Relaxed structures: Ba2ScAgO4

In Ba2ScAgO4, every Ba atom was replaced by Ca or Sr. Each began in the structure of Ba2ScAgO4, and the atoms and the lattice relaxed within its symmetry.

Ca2ScAgO4 (P4/mmm), unstable to distortion according to a learned potential, relaxed in PBEsol (Quantum ESPRESSO):
{"group": "P4/mmm", "cell": {"a": 3.923, "c": 8.217}, "sites": [["Ag", "1a", 0, 0, 0], ["Ca", "2h", 0.5, 0.5, 0.3046], ["O", "2e", 0, 0.5, 0.5], ["O", "2g", 0, 0, 0.2426], ["Sc", "1b", 0, 0, 0.5]]}

Ca2ScAgO4 (P4/mmm), unstable to distortion according to a learned potential, relaxed in r2SCAN (VASP):
{"group": "P4/mmm", "cell": {"a": 3.947, "c": 8.295}, "sites": [["Ag", "1a", 0, 0, 0], ["Ca", "2h", 0.5, 0.5, 0.3044], ["O", "2e", 0, 0.5, 0.5], ["O", "2g", 0, 0, 0.2419], ["Sc", "1b", 0, 0, 0.5]]}

Sr2ScAgO4 (P4/mmm), unstable to distortion according to a learned potential, relaxed in PBEsol (Quantum ESPRESSO):
{"group": "P4/mmm", "cell": {"a": 3.992, "c": 8.295}, "sites": [["Ag", "1a", 0, 0, 0], ["O", "2e", 0, 0.5, 0.5], ["O", "2g", 0, 0, 0.2406], ["Sc", "1b", 0, 0, 0.5], ["Sr", "2h", 0.5, 0.5, 0.2925]]}

Sr2ScAgO4 (P4/mmm), unstable to distortion according to a learned potential, relaxed in r2SCAN (VASP):
{"group": "P4/mmm", "cell": {"a": 4.021, "c": 8.374}, "sites": [["Ag", "1a", 0, 0, 0], ["O", "2e", 0, 0.5, 0.5], ["O", "2g", 0, 0, 0.2398], ["Sc", "1b", 0, 0, 0.5], ["Sr", "2h", 0.5, 0.5, 0.2922]]}

Sr2ScAgO4 (P4/mmm), held on the lattice of Ba2ScAgO4, relaxed in HSE06 (VASP):
{"group": "P4/mmm", "cell": {"a": 4.122, "c": 8.433}, "sites": [["Ag", "1a", 0, 0, 0], ["O", "2e", 0, 0.5, 0.5], ["O", "2g", 0, 0, 0.2409], ["Sc", "1b", 0, 0, 0.5], ["Sr", "2h", 0.5, 0.5, 0.2978]]}

Sr2ScAgO4 (P4/mmm), held on the lattice of Ba2ScAgO4, relaxed in PBEsol (Quantum ESPRESSO):
{"group": "P4/mmm", "cell": {"a": 4.1, "c": 8.342}, "sites": [["Ag", "1a", 0, 0, 0], ["O", "2e", 0, 0.5, 0.5], ["O", "2g", 0, 0, 0.2415], ["Sc", "1b", 0, 0, 0.5], ["Sr", "2h", 0.5, 0.5, 0.2964]]}

Sr2ScAgO4 (P4/mmm), held on the lattice of Ba2ScAgO4, relaxed in r2SCAN (VASP):
{"group": "P4/mmm", "cell": {"a": 4.128, "c": 8.416}, "sites": [["Ag", "1a", 0, 0, 0], ["O", "2e", 0, 0.5, 0.5], ["O", "2g", 0, 0, 0.2408], ["Sc", "1b", 0, 0, 0.5], ["Sr", "2h", 0.5, 0.5, 0.2959]]}
